Relaxed structures from a DFT study of H2 adsorbed on Al/Co-terminated CoAl(110)

They can include metastable forms and reference structures, such as a clean host or a free molecule. Learned potentials proposed many of the starting structures, and made any amorphous part.

A slab (Al32Co32H2), relaxed in rev-vdW-DF2 with the first 32 atoms held:
66
Lattice="9.8332 0 0 -3.2777 9.2708 0 0 0 22.5" pbc="T T F"
Al 0 0 6
Co 2.458 0 6
Al 4.917 0 6
Co 7.375 0 6
Co -0.819 2.318 6
Al 1.639 2.318 6
Co 4.097 2.318 6
Al 6.555 2.318 6
Al -1.639 4.635 6
Co 0.819 4.635 6
Al 3.278 4.635 6
Co 5.736 4.635 6
Co -2.458 6.953 6
Al 0 6.953 6
Co 2.458 6.953 6
Al 4.917 6.953 6
Co 0.819 1.159 8.007
Al 3.278 1.159 8.007
Co 5.736 1.159 8.007
Al 8.194 1.159 8.007
Al 0 3.477 8.007
Co 2.458 3.477 8.007
Al 4.917 3.477 8.007
Co 7.375 3.477 8.007
Co -0.819 5.794 8.007
Al 1.639 5.794 8.007
Co 4.097 5.794 8.007
Al 6.555 5.794 8.007
Al -1.639 8.112 8.007
Co 0.819 8.112 8.007
Al 3.278 8.112 8.007
Co 5.736 8.112 8.007
Al 0 0 10.019
Co 2.458 0 9.999
Al 4.917 0 10.019
Co 7.375 0 9.999
Co -0.82 2.318 9.999
Al 1.639 2.318 10.019
Co 4.097 2.318 9.999
Al 6.556 2.318 10.019
Al -1.639 4.635 10.019
Co 0.819 4.636 9.999
Al 3.278 4.636 10.019
Co 5.736 4.636 9.999
Co -2.458 6.953 9.999
Al 0 6.953 10.019
Co 2.458 6.953 9.999
Al 4.917 6.953 10.019
Co 0.819 1.159 11.941
Co 5.736 1.159 11.941
Co 2.458 3.477 11.941
Co 7.375 3.477 11.941
Co -0.819 5.794 11.941
Co 4.097 5.795 11.941
Co 0.819 8.112 11.941
Co 5.736 8.112 11.941
Al 3.278 1.159 12.142
Al 8.194 1.159 12.143
Al 0 3.476 12.142
Al 4.917 3.477 12.142
Al 1.639 5.795 12.142
Al 6.556 5.794 12.143
Al -1.639 8.112 12.143
Al 3.278 8.112 12.143
H 2.536 3.508 15.329
H 2.562 3.498 16.081

A slab (Al32Co32H2), relaxed in rev-vdW-DF2 with the first 32 atoms held:
66
Lattice="9.8332 0 0 -3.2777 9.2708 0 0 0 22.5" pbc="T T F"
Al 0 0 6
Co 2.458 0 6
Al 4.917 0 6
Co 7.375 0 6
Co -0.819 2.318 6
Al 1.639 2.318 6
Co 4.097 2.318 6
Al 6.555 2.318 6
Al -1.639 4.635 6
Co 0.819 4.635 6
Al 3.278 4.635 6
Co 5.736 4.635 6
Co -2.458 6.953 6
Al 0 6.953 6
Co 2.458 6.953 6
Al 4.917 6.953 6
Co 0.819 1.159 8.007
Al 3.278 1.159 8.007
Co 5.736 1.159 8.007
Al 8.194 1.159 8.007
Al 0 3.477 8.007
Co 2.458 3.477 8.007
Al 4.917 3.477 8.007
Co 7.375 3.477 8.007
Co -0.819 5.794 8.007
Al 1.639 5.794 8.007
Co 4.097 5.794 8.007
Al 6.555 5.794 8.007
Al -1.639 8.112 8.007
Co 0.819 8.112 8.007
Al 3.278 8.112 8.007
Co 5.736 8.112 8.007
Al 4.907 0.006 10.012
Al 1.634 2.31 10.031
Co 4.088 2.324 10.002
Al 6.547 2.323 10.013
Co 9.014 2.309 10.001
Al -1.631 4.63 10.013
Co 0.828 4.629 10.002
Al 3.283 4.643 10.032
Co 5.736 4.644 10.001
Al 0.009 6.947 10.012
Co -2.458 6.955 10.004
Co 2.467 6.956 10.001
Al 4.922 6.959 10.008
Co -0.828 9.268 10.001
Co 4.097 9.269 10.004
Al 6.55 9.265 10.008
Co 5.714 1.173 11.935
Co 7.374 3.476 11.934
Co -0.797 5.781 11.935
Co 0.819 8.112 11.934
Co 0.771 1.095 11.974
Co 2.458 3.476 11.953
Co 4.147 5.86 11.974
Co 5.736 8.111 12.006
Al 3.26 1.15 12.143
Al 8.144 1.178 12.12
Al -0.002 3.459 12.143
Al 4.918 3.495 12.143
Al 1.657 5.803 12.143
Al 6.606 5.775 12.121
Al -1.603 8.073 12.122
Al 3.24 8.152 12.122
H 4.838 7.05 12.971
H -3.222 9.19 12.972

A slab (Al32Co32H2), relaxed in rev-vdW-DF2 with the first 32 atoms held:
66
Lattice="9.8332 0 0 -3.2777 9.2708 0 0 0 22.5" pbc="T T F"
Al 0 0 6
Co 2.458 0 6
Al 4.917 0 6
Co 7.375 0 6
Co -0.819 2.318 6
Al 1.639 2.318 6
Co 4.097 2.318 6
Al 6.555 2.318 6
Al -1.639 4.635 6
Co 0.819 4.635 6
Al 3.278 4.635 6
Co 5.736 4.635 6
Co -2.458 6.953 6
Al 0 6.953 6
Co 2.458 6.953 6
Al 4.917 6.953 6
Co 0.819 1.159 8.007
Al 3.278 1.159 8.007
Co 5.736 1.159 8.007
Al 8.194 1.159 8.007
Al 0 3.477 8.007
Co 2.458 3.477 8.007
Al 4.917 3.477 8.007
Co 7.375 3.477 8.007
Co -0.819 5.794 8.007
Al 1.639 5.794 8.007
Co 4.097 5.794 8.007
Al 6.555 5.794 8.007
Al -1.639 8.112 8.007
Co 0.819 8.112 8.007
Al 3.278 8.112 8.007
Co 5.736 8.112 8.007
Al 0 0 10.019
Co 2.458 0 9.999
Al 4.917 0 10.019
Co 7.375 0 9.999
Co -0.819 2.318 9.999
Al 1.639 2.318 10.019
Co 4.097 2.318 9.999
Al 6.556 2.318 10.019
Al -1.639 4.635 10.019
Co 0.819 4.635 9.999
Al 3.278 4.635 10.019
Co 5.736 4.635 9.999
Co -2.458 6.953 9.999
Al 0 6.953 10.019
Co 2.458 6.953 9.999
Al 4.917 6.953 10.019
Co 0.819 1.159 11.941
Co 5.736 1.159 11.941
Co 2.458 3.477 11.941
Co 7.375 3.477 11.941
Co -0.819 5.794 11.941
Co 4.097 5.794 11.941
Co 0.819 8.112 11.941
Co 5.736 8.112 11.941
Al 3.278 1.159 12.142
Al 8.194 1.159 12.143
Al 0 3.477 12.143
Al 4.917 3.476 12.143
Al 1.639 5.794 12.142
Al 6.556 5.794 12.143
Al -1.639 8.112 12.142
Al 3.278 8.112 12.142
H 0.83 8.114 15.427
H 0.83 8.107 16.178

A slab (Al32Co32H2), relaxed in rev-vdW-DF2 with the first 32 atoms held:
66
Lattice="9.8332 0 0 -3.2777 9.2708 0 0 0 22.5" pbc="T T F"
Al 0 0 6
Co 2.458 0 6
Al 4.917 0 6
Co 7.375 0 6
Co -0.819 2.318 6
Al 1.639 2.318 6
Co 4.097 2.318 6
Al 6.555 2.318 6
Al -1.639 4.635 6
Co 0.819 4.635 6
Al 3.278 4.635 6
Co 5.736 4.635 6
Co -2.458 6.953 6
Al 0 6.953 6
Co 2.458 6.953 6
Al 4.917 6.953 6
Co 0.819 1.159 8.007
Al 3.278 1.159 8.007
Co 5.736 1.159 8.007
Al 8.194 1.159 8.007
Al 0 3.477 8.007
Co 2.458 3.477 8.007
Al 4.917 3.477 8.007
Co 7.375 3.477 8.007
Co -0.819 5.794 8.007
Al 1.639 5.794 8.007
Co 4.097 5.794 8.007
Al 6.555 5.794 8.007
Al -1.639 8.112 8.007
Co 0.819 8.112 8.007
Al 3.278 8.112 8.007
Co 5.736 8.112 8.007
Co 2.466 0.003 10.001
Al 4.92 0.007 10.008
Co 7.373 -0.001 10.004
Al 1.631 2.324 10.013
Co 4.099 2.318 10.004
Al 6.552 2.311 10.008
Co 9.006 2.315 10.001
Co 0.81 4.642 10.002
Al 3.269 4.642 10.012
Co 5.736 4.626 10.001
Al 8.189 4.628 10.031
Co -2.45 6.947 10.002
Al 4.925 6.947 10.012
Al 0.005 6.96 10.031
Co 2.458 6.963 10.001
Al -3.27 9.265 10.013
Co 0.819 1.159 11.934
Co 2.438 3.493 11.935
Co 4.097 5.794 11.933
Co 5.757 8.095 11.935
Co 5.736 1.159 12.007
Co 7.33 3.408 11.974
Co -0.82 5.794 11.953
Co 0.864 8.181 11.975
Al 8.229 1.117 12.121
Al 3.242 1.2 12.121
Al -0.016 3.469 12.143
Al 4.866 3.498 12.122
Al 1.641 5.814 12.143
Al 6.553 5.774 12.143
Al -1.623 8.12 12.143
Al 3.328 8.091 12.122
H 6.442 2.356 12.971
H 1.752 9.233 12.971

A slab (Al32Co32H2), relaxed in rev-vdW-DF2 with the first 32 atoms held:
66
Lattice="9.8332 0 0 -3.2777 9.2708 0 0 0 22.5" pbc="T T F"
Al 0 0 6
Co 2.458 0 6
Al 4.917 0 6
Co 7.375 0 6
Co -0.819 2.318 6
Al 1.639 2.318 6
Co 4.097 2.318 6
Al 6.555 2.318 6
Al -1.639 4.635 6
Co 0.819 4.635 6
Al 3.278 4.635 6
Co 5.736 4.635 6
Co -2.458 6.953 6
Al 0 6.953 6
Co 2.458 6.953 6
Al 4.917 6.953 6
Co 0.819 1.159 8.007
Al 3.278 1.159 8.007
Co 5.736 1.159 8.007
Al 8.194 1.159 8.007
Al 0 3.477 8.007
Co 2.458 3.477 8.007
Al 4.917 3.477 8.007
Co 7.375 3.477 8.007
Co -0.819 5.794 8.007
Al 1.639 5.794 8.007
Co 4.097 5.794 8.007
Al 6.555 5.794 8.007
Al -1.639 8.112 8.007
Co 0.819 8.112 8.007
Al 3.278 8.112 8.007
Co 5.736 8.112 8.007
Al 0 0 10.019
Co 2.458 0 9.999
Al 4.917 0 10.019
Co 7.375 0 9.999
Co -0.819 2.318 9.999
Al 1.639 2.318 10.019
Co 4.097 2.318 9.999
Al 6.555 2.318 10.019
Al -1.639 4.636 10.019
Co 0.819 4.635 9.999
Al 3.278 4.636 10.019
Co 5.736 4.635 9.999
Co -2.458 6.953 9.999
Al 0 6.953 10.019
Co 2.458 6.953 9.999
Al 4.917 6.953 10.019
Co 0.819 1.159 11.942
Co 5.736 1.159 11.941
Co 2.459 3.477 11.941
Co 7.375 3.477 11.941
Co -0.819 5.794 11.941
Co 4.097 5.794 11.941
Co 0.819 8.112 11.941
Co 5.736 8.112 11.941
Al 3.278 1.159 12.142
Al 8.194 1.159 12.142
Al 0 3.477 12.142
Al 4.917 3.477 12.143
Al 1.639 5.794 12.143
Al 6.555 5.794 12.143
Al -1.639 8.112 12.142
Al 3.278 8.112 12.143
H 0.89 1.291 15.335
H 0.845 1.253 16.084
